Relaxed structures: amorphous Si78Zr22 oxynitride with 35% N

A learned potential made each cell by melting and quenching, and DFT then relaxed it at 0 K.

A cell of the glass, with its volume free (N22O41Si29Zr8), relaxed in r2SCAN+rVV10:
100
Lattice="10.8908 0 0 0 10.8908 0 0 0 10.8908" pbc="T T T"
Zr 2.707 0.207 0.061
O 0.446 0.408 0.123
N 6.914 6.941 0.125
N 3.655 7.147 0.082
Si 2.092 3.459 0.187
O 5.646 2.128 0.283
Si 6.399 5.271 0.447
O 10.401 8.383 0.364
O 5.47 9.952 0.384
N 4.78 4.695 0.537
N 10.013 2.715 0.582
N 3.105 2.281 0.743
N 2.052 4.939 0.845
Si 3.554 5.824 1.029
Si 10.251 1.126 1.199
Si 4.632 3.062 1.167
O 9.068 0.031 1.307
Zr 9.017 4.408 1.373
O 10.256 5.941 1.764
Si 6.922 7.336 1.846
Si 4.913 9.554 1.909
N 3.239 9.778 1.875
N 6.926 5.535 2.171
O 1.447 7.503 2.237
Zr 10.177 7.987 2.317
O 5.483 8.054 2.267
N 8.134 8.354 2.364
O 0.114 1.163 2.634
Zr 1.248 5.463 2.684
O 3.448 5.905 2.738
N 5.115 3.226 2.785
O 5.814 10.644 2.757
O 7.726 1.626 2.886
Si 2.254 8.792 2.862
Zr 7.911 10.397 2.868
O 0.777 9.591 3.078
O 9.313 3.739 3.161
Si 6.173 4.449 3.398
O 1.014 3.628 3.453
Si 0.165 0.045 3.825
Si 8.392 2.69 3.95
Zr 5.709 1.591 4.058
O 3.893 0.8 4.229
O 10.207 7.197 4.234
O 2.932 8.263 4.243
N 9.519 10.406 4.326
O 5.574 5.637 4.445
N 7.035 3.478 4.484
O 1.811 5.477 4.829
O 1.244 0.531 4.92
Zr 3.631 6.47 4.873
O 7.101 0.246 4.988
Si 1.41 3.845 5.006
O 9.187 1.898 5.158
O 7.718 7.036 5.243
Si 2.722 1.117 5.275
Si 8.637 0.351 5.548
N 2.687 2.823 5.456
Si 9.324 7.183 5.57
Si 6.401 6.276 5.792
O 0.271 3.639 6.127
N 5.164 7.346 6.235
O 5.261 2.809 6.296
O 3.748 5.032 6.54
O 9.631 5.935 6.531
O 9.571 8.491 6.507
O 3.214 0.465 6.692
Si 3.726 3.449 6.651
O 6.873 5.003 6.733
Zr 9.556 4.12 7.109
Si 6.502 3.468 7.206
N 7.986 2.689 7.314
N 8.622 10.819 7.262
Si 5.001 7.634 7.879
Si 9.218 9.273 7.869
O 3.348 2.705 8.062
Si 3.157 1.08 8.191
Si 8.454 1.359 8.239
O 3.445 7.761 8.326
O 6.052 6.557 8.613
O 5.905 3.384 8.734
O 8.354 8.22 8.834
N 5.873 8.919 8.809
N 10.047 1.606 8.876
N 10.565 9.655 8.872
N 1.811 0.669 9.043
O 9.839 4.292 9.092
Si 0.229 0.335 9.274
N 4.213 0.383 9.354
O 1.105 7.13 9.407
O 7.412 1.337 9.532
Si 6.939 7.659 9.453
Si 5.32 10.16 9.707
Si 10.427 2.993 9.835
O 1.159 3.192 9.832
Si 2.675 7.618 9.777
Si 6.647 2.739 10.048
Si 0.402 8.51 9.956
O 1.964 9.134 10.255
N 7.452 4.04 10.82

A cell of the glass, with its volume free (N22O41Si29Zr8), relaxed in r2SCAN+rVV10:
100
Lattice="10.8048 0 0 0 10.8048 0 0 0 10.8048" pbc="T T T"
N 7.587 0.563 0.299
Si 8.004 2.307 0.357
Si 10.257 4.272 0.357
N 8.798 5.238 0.477
N 10.437 0.084 0.567
O 6.234 5.896 0.604
O 3.568 5.97 0.63
N 9.643 2.7 0.834
Si 0.187 1.63 0.976
N 1.064 4.662 0.976
O 8.614 8.855 0.963
Si 8.878 10.425 1.046
N 3.688 3.087 1.07
N 6.816 3.27 1.2
Si 7.354 4.921 1.376
O 2.142 9.623 1.363
Si 2.127 3.524 1.821
Si 5.21 2.782 1.928
N 1.099 2.217 2.326
O 5.19 1.273 2.488
Zr 3.36 6.122 2.704
O 8.658 10.761 2.694
O 7.611 5.55 2.839
O 5.966 9.36 2.845
Si 1.691 9.223 2.89
O 2.304 7.69 3.034
O 2.577 4.366 3.149
O 5.134 6.775 3.13
O 5.199 3.822 3.181
N 0.095 9.313 3.194
Zr 6.691 0.393 3.372
Si 5.724 8.111 3.816
O 2.56 10.284 3.817
O 7.274 2.3 3.942
Si 9.899 10.378 3.864
Si 0.606 2.309 3.954
O 10.299 1.146 4.204
Si 6.153 3.351 4.442
O 0.025 3.758 4.381
Si 7.631 5.994 4.421
N 7.198 7.684 4.623
O 1.962 1.924 4.837
O 9.165 5.787 4.942
O 4.628 8.459 4.985
Si 2.188 0.349 5.106
N 6.569 4.845 5.153
O 0.948 6.138 5.234
O 9.055 9.795 5.153
Si 10.531 5.017 5.361
N 6.52 10.45 5.379
O 5.245 2.426 5.481
Si 7.628 9.11 5.564
O 2.217 8.499 5.918
O 0.926 10.684 5.987
Si 3.722 9.036 6.13
O 3.539 10.743 6.063
Si 1.783 6.992 6.304
Zr 5.44 0.824 6.566
O 3.252 6.364 6.588
Si 6.395 4.63 6.844
N 10.467 4.549 6.978
O 7.636 8.681 7.122
N 7.402 3.331 7.254
O 4.824 4.483 7.275
Zr 10.788 0.415 7.589
O 8.996 1.164 7.64
N 7.148 5.891 7.627
O 4.405 8.96 7.598
O 1.002 7.153 7.715
Si 3.757 5.518 7.894
N 0.929 2.32 8.006
Si 7.638 7.398 8.099
Si 7.695 1.97 8.161
Si 0.808 4.021 8.151
Zr 8.841 4.707 8.286
N 6.45 0.818 8.405
N 9.227 6.923 8.524
O 10.502 9.387 8.496
N 2.32 4.838 8.562
Si 10.638 7.783 8.618
O 1.687 0.088 9.003
O 3.431 2.165 9.071
N 4.543 6.659 9.085
Si 1.897 1.689 9.198
Si 4.323 8.459 9.176
N 10.685 4.571 9.522
O 8.092 2.786 9.572
O 7.161 7.826 9.595
O 2.814 8.457 9.755
O 4.966 4.176 9.882
O 5.247 9.654 9.942
Si 6.145 0.256 10.005
Zr 1.67 5.962 10.237
Si 4.28 2.755 10.311
N 0.221 7.567 10.313
Si 4.923 5.708 10.468
Zr 1.166 9.516 10.527
O 5.275 1.51 10.624
O 1.379 2.015 10.694
Zr 8.783 7.265 10.68

A cell of the glass, with its volume free (N22O41Si29Zr8), relaxed in r2SCAN+rVV10:
100
Lattice="10.8835 0 0 0 10.8835 0 0 0 10.8835" pbc="T T T"
N 3.577 1.923 0.044
Si 10.068 8.869 0.02
O 2.778 8.812 0.079
Si 5.142 2.69 0.216
Si 7.993 1.781 0.49
N 5.446 8.488 0.949
O 8.269 5.927 1.173
Si 3.92 9.124 1.196
O 10.464 4.603 1.289
O 3.427 6.053 1.344
Zr 7.538 7.741 1.316
O 8.181 3.209 1.353
N 7.814 0.702 1.736
Si 3.688 1.382 1.691
O 1.019 7.335 1.741
N 5.25 2.003 1.762
Si 8.927 4.588 1.803
N 9.704 8.976 1.781
N 3.363 10.59 1.847
Si 2.474 6.807 2.359
Si 8.679 10.387 2.448
O 3.266 8.326 2.622
Si 0.027 8.195 2.793
O 2.871 1.893 3.049
O 7.462 9.362 2.987
O 6.082 4.301 3.065
Zr 6.589 2.384 3.233
Si 2.597 9.861 3.214
O 8.724 4.615 3.418
N 7.055 6.894 3.381
O 1.053 9.381 3.369
O 9.605 0.031 3.657
N 2.152 6.021 3.745
Si 6.05 5.625 3.922
N 10.365 7.092 3.995
O 4.604 6.195 4.195
Si 6.89 8.38 4.166
Si 3.576 1.439 4.478
O 5.138 1.81 4.504
Si 0.701 5.984 4.491
N 3.334 10.601 4.541
O 7.889 1.815 4.65
O 0.138 4.459 4.565
O 5.441 8.865 4.622
Zr 8.77 5.875 4.897
Si 9.162 0.94 4.95
O 8.028 8.261 5.329
O 6.696 5.312 5.473
Si 4.19 9.478 5.489
Zr 3.27 6.258 5.608
N 10.467 1.848 5.653
O 2.803 2.061 5.744
O 2.98 8.364 5.673
Si 10.697 3.532 5.904
O 1.173 6.422 6.046
N 9.141 10.685 6.242
N 9.385 4.5 6.436
O 3.651 4.403 6.586
O 0.93 10.333 6.562
Si 8.615 9.128 6.657
Si 10.627 0.522 6.778
Zr 0.969 8.379 6.846
O 4.895 10.105 6.771
Si 2.645 3.142 6.923
O 1.109 3.67 6.892
N 4.552 6.832 7.179
Zr 5.694 5.134 7.327
N 9.838 8.105 7.294
N 7.39 8.98 7.809
Si 8.756 4.31 7.988
Si 5.982 9.92 8.008
O 5.633 3.258 8.061
O 7.604 5.535 8.127
O 6.411 0.614 8.248
O 8.146 2.807 8.173
O 10.601 1.011 8.295
O 2.864 2.497 8.382
Si 3.865 7.724 8.466
N 2.211 8.32 8.491
Si 6.697 2.169 8.643
Zr 8.569 7.488 8.926
N 5.002 8.957 9.054
O 9.83 4.695 9.151
O 2.58 0.034 9.254
Si 2.513 1.611 9.686
Si 1.938 9.507 9.736
N 4.296 6.667 9.786
Si 10.697 0.812 9.887
O 2.148 5.044 10.206
O 6.918 7.131 10.245
N 10.323 7.331 10.225
N 0.299 10.023 10.249
O 1.01 1.83 10.312
Si 5.457 7.842 10.26
N 6.637 2.219 10.352
O 9.307 1.333 10.505
Zr 0.195 5.451 10.49
O 8.484 9.049 10.489
Si 3.637 5.431 10.727
O 4.784 4.275 10.837

A cell of the glass, with its volume free (N22O41Si29Zr8), relaxed in r2SCAN+rVV10:
100
Lattice="10.8945 0 0 0 10.8945 0 0 0 10.8945" pbc="T T T"
Si 3.207 0.15 0.229
O 4.136 9.699 0.268
N 4.168 1.482 0.708
N 10.319 1.026 0.803
O 0.124 7.741 0.946
Si 0.312 6.161 0.98
Si 0.487 10.636 1.034
N 8.681 8.847 1.137
O 2.052 0.166 1.403
N 1.175 3.076 1.408
O 6.786 4.415 1.397
Zr 6.002 2.436 1.454
O 1.71 5.774 1.64
Si 6.998 8.58 1.553
O 9.955 5.686 1.87
Si 10.656 2.249 1.962
Si 10.057 8.48 2.055
O 9.397 3.228 2.245
N 6.8 7.049 2.157
O 0.055 9.796 2.324
O 7.118 1.11 2.403
Zr 2.949 2.143 2.403
O 3.804 6.859 2.515
Si 6.837 5.483 2.679
N 6.119 9.489 2.678
N 4.714 2.99 3.036
Si 9.573 4.648 3.013
Si 2.415 6.281 2.992
O 0.035 1.562 3.397
Si 6.93 10.767 3.449
O 9.724 7.768 3.46
O 8.168 5.088 3.626
Zr 5.252 7.636 3.634
O 1.579 7.463 3.737
N 5.687 5.447 3.932
O 2.446 1.112 4.03
O 8.359 10.173 4.033
O 2.324 5.037 4.073
O 10.598 4.674 4.251
Si 5.311 3.881 4.402
Si 1.009 1.494 4.7
O 6.244 0.453 4.847
O 3.814 8.447 4.826
Zr 8.641 8.463 4.92
Si 1.116 4.494 5.035
Si 2.244 8.288 4.977
O 1.418 9.671 5.082
O 6.587 8.15 5.242
O 1.344 2.952 5.31
N 6.683 3.131 5.43
O 4.317 3.875 5.738
N 0.107 0.761 5.975
Si 6.78 1.49 5.968
Si 0.396 10.014 6.279
O 1.882 7.534 6.365
O 0.929 5.157 6.493
O 7.981 6.597 6.532
N 9.889 9.008 6.451
Zr 8.138 4.483 6.649
O 9.611 3.066 6.754
Si 6.654 7.565 6.773
N 8.153 0.897 6.89
Si 5.312 3.393 6.943
Si 9.853 1.495 7.057
O 5.547 1.698 7.193
O 5.305 6.809 7.221
Si 1.396 6.416 7.395
O 7.012 8.842 7.693
N 6.504 4.26 7.789
N 0.918 9.589 7.892
Si 10.409 8.563 8.024
O 4.005 3.367 8.172
N 2.788 6.019 8.303
N 10.817 6.918 8.264
Zr 7.669 10.627 8.497
N 10.552 0.914 8.627
Si 4.347 6.774 8.553
O 8.842 4.819 8.703
Si 3.414 4.638 9.117
O 4.376 8.299 9.068
Si 1.098 10.797 9.068
O 9.201 9.08 9.165
O 5.662 10.708 9.232
Zr 4.595 1.681 9.333
Si 9.913 5.871 9.328
N 2.629 0.549 9.547
N 4.81 5.517 9.657
Zr 6.718 4.601 9.828
O 8.283 1.076 9.91
O 2.369 3.767 10.004
Si 5.222 9.283 10.024
Si 9.839 1.496 10.101
O 10.466 3.004 10.091
N 6.039 2.796 10.212
O 8.761 6.767 10.154
N 0.236 5.337 10.42
Si 8.391 8.322 10.444
O 0.616 9.981 10.448
N 6.694 8.677 10.645
Si 0.886 3.748 10.738

A cell of the glass, with its volume free (N22O41Si28Zr9), relaxed in r2SCAN+rVV10:
100
Lattice="10.6759 0 0 0 10.6759 0 0 0 10.6759" pbc="T T T"
Si 5.651 3.817 0.001
Zr 5.901 0.365 0.149
O 6.43 2.325 0.053
Zr 2.109 3.548 0.087
O 2.732 5.711 0.095
O 8.876 4.259 0.194
Si 3.041 9.014 0.29
N 9.738 9.302 0.251
Si 8.121 9.633 0.359
Zr 8.886 2.341 0.616
Zr 7.833 5.78 0.697
O 6.687 9.004 0.747
O 1.636 9.72 0.714
O 7.921 0.483 0.989
N 6.135 4.667 1.371
Si 0.284 9.209 1.438
O 2.415 2.299 1.569
O 0.991 4.732 1.644
N 3.769 8.201 1.603
Zr 2.433 6.492 1.943
N 0.561 7.616 2.058
O 5.403 10.409 2.266
N 9.816 2.788 2.521
O 7.307 2.623 2.7
O 4.719 2.857 2.703
Si 6.072 3.717 2.742
Si 10.442 4.343 2.669
Si 5.014 8.724 2.704
O 10.673 10.285 2.654
N 9.127 5.652 2.805
Si 3.193 2.353 2.943
O 3.896 5.881 3.12
Si 10.045 7.218 3.229
N 6.175 7.508 3.329
N 8.886 8.504 3.408
O 3.405 0.896 3.557
Si 8.64 2.358 3.687
Si 4.877 0.286 3.811
Si 9.641 10.04 3.876
O 2.452 3.272 4.013
N 6.32 4.828 4.008
Si 5.239 6.171 4.013
O 0.346 4.632 4.149
N 8.637 0.703 4.203
Si 8.003 5.056 4.301
N 4.569 9.345 4.256
Si 7.549 7.957 4.372
N 0.312 7.214 4.744
N 5.99 1.065 4.796
N 8.52 3.527 4.957
O 2.132 9.215 5.096
N 8.114 6.497 5.226
Si 7.37 0.234 5.308
Si 0.782 5.687 5.272
O 7.27 9.262 5.318
O 10.328 9.755 5.338
O 2.381 5.432 5.418
Si 2.794 3.832 5.483
O 4.697 6.523 5.491
Si 0.756 8.618 5.655
Si 3.638 9.494 5.654
O 4.244 3.354 5.905
O 3.846 0.315 6.246
O 1.767 3.321 6.62
Zr 5.234 1.793 6.69
N 10.59 5.377 6.702
Si 8.992 6.218 6.745
N 7.559 0.834 6.906
Si 4.3 6.819 7.044
N 3.796 8.461 7.034
Zr 8.333 3.076 7.072
O 9.075 7.702 7.338
O 1.051 8.321 7.272
N 6.344 3.351 7.546
Si 0.714 4.119 7.569
N 8.172 5.083 7.652
O 10.415 2.822 7.822
O 5.663 6.292 7.751
O 3.099 6.077 7.927
Si 6.54 4.957 8.055
Si 2.461 8.843 8.08
Si 8.294 0.303 8.326
O 9.776 10.243 8.273
N 2.095 10.455 8.417
O 4.857 0.999 8.755
Zr 0.381 1.155 8.916
O 1.424 4.553 8.972
O 8.705 1.682 9.119
Zr 9.91 8.06 9.094
Si 3.312 0.672 9.152
Si 2.213 6.339 9.316
O 2.351 1.971 9.387
O 0.626 6.781 9.446
O 7.431 10.103 9.433
N 2.8 8.045 9.572
O 6.426 4.903 9.7
O 8.422 7.121 10.08
O 4.109 3.553 10.405
O 3.856 10.439 10.543
O 0.145 2.131 10.619

A cell of the glass, with its volume free (N22O41Si29Zr8), relaxed in r2SCAN+rVV10:
100
Lattice="11.0787 0 0 0 11.0787 0 0 0 11.0787" pbc="T T T"
Si 8.143 8.345 0.119
Si 1.15 3.222 0.17
N 7.436 0.462 0.6
N 0.974 7.318 0.573
Si 5.875 1.21 0.822
O 2.573 3.007 0.891
O 3.732 7.426 0.98
Zr 3.104 1.085 1.11
Si 8.3 5.72 1.148
Si 0.413 5.767 1.079
Si 9.722 2.115 1.198
N 7.402 7.195 1.218
O 6.27 2.753 1.302
O 0.049 2.917 1.381
N 8.585 9.257 1.487
O 9.872 5.719 1.614
Zr 5.333 6.545 1.659
Si 8.36 10.866 1.876
N 4.964 0.407 2.042
N 9.885 0.557 2.01
O 7.268 5.017 2.226
O 1.133 5.269 2.438
O 5.787 8.645 2.403
O 1.663 0.656 2.529
N 8.715 2.807 2.532
Si 7.102 3.405 2.505
Si 7.482 8.513 2.564
Si 5.419 10.228 2.98
Si 0.193 0.389 3.095
N 7.225 10.409 3.308
O 4.839 6 3.647
O 0.08 9.962 3.73
O 6.331 3.332 3.896
O 2.559 7.499 3.885
O 7.932 7.768 3.917
Zr 0.127 4.519 3.979
Si 9.233 2.238 4.076
O 4.304 9.97 4.113
N 10.86 1.754 4.182
Zr 0.844 8.3 4.56
Si 3.754 6.746 4.701
O 8.366 1.17 4.862
O 9.257 3.62 5.046
Si 7.434 10.951 4.987
Zr 4.998 4.095 5.188
N 1.322 3.572 5.324
N 0.583 6.049 5.293
O 4.119 2.312 5.357
Si 8.39 8.19 5.435
O 6.04 0.469 5.505
O 10 7.869 5.466
Si 3.726 9.429 5.549
O 4.44 7.949 5.625
Si 0.534 2.13 5.726
N 3.362 5.404 5.66
N 2.011 9.262 5.928
O 1.478 0.888 6.045
N 7.988 9.733 5.992
Si 1.782 5.014 6.142
Si 4.752 1.107 6.251
O 6.346 4.85 6.428
O 7.598 7.191 6.453
N 3.823 10.796 6.644
Si 9.18 3.431 6.773
Si 2.082 10.726 6.894
N 10.507 2.382 7.059
N 9.047 5.082 7.244
Si 7.436 5.757 7.208
Zr 10.552 6.536 7.179
O 7.835 2.68 7.303
O 5.27 2.005 7.515
N 1.198 5.159 7.727
O 9.636 8.198 7.992
Zr 8.264 9.488 8.199
Si 6.589 2.408 8.329
N 1.343 10.827 8.397
O 6.903 6.097 8.718
Zr 10.843 1.27 8.856
N 9.211 11.005 9.076
O 6.967 1.152 9.248
O 0.342 6.934 9.162
O 6.317 3.659 9.291
Si 1.369 5.578 9.333
Si 1.652 10.026 9.846
O 1.054 2.296 9.939
O 2.789 6.17 9.88
O 2.622 8.712 9.926
O 7.336 8.909 9.948
Si 6.66 5.069 9.966
Si 8.275 0.859 10.183
O 0.154 9.463 10.275
Si 10.98 7.905 10.438
N 9.421 2.024 10.612
O 9.449 7.52 10.696
O 4.698 1.36 10.832
N 0.715 4.797 10.755
O 8.091 5.001 10.795
Si 2.606 7.424 10.923
O 5.548 5.533 11.045
O 2.124 10.989 11.011
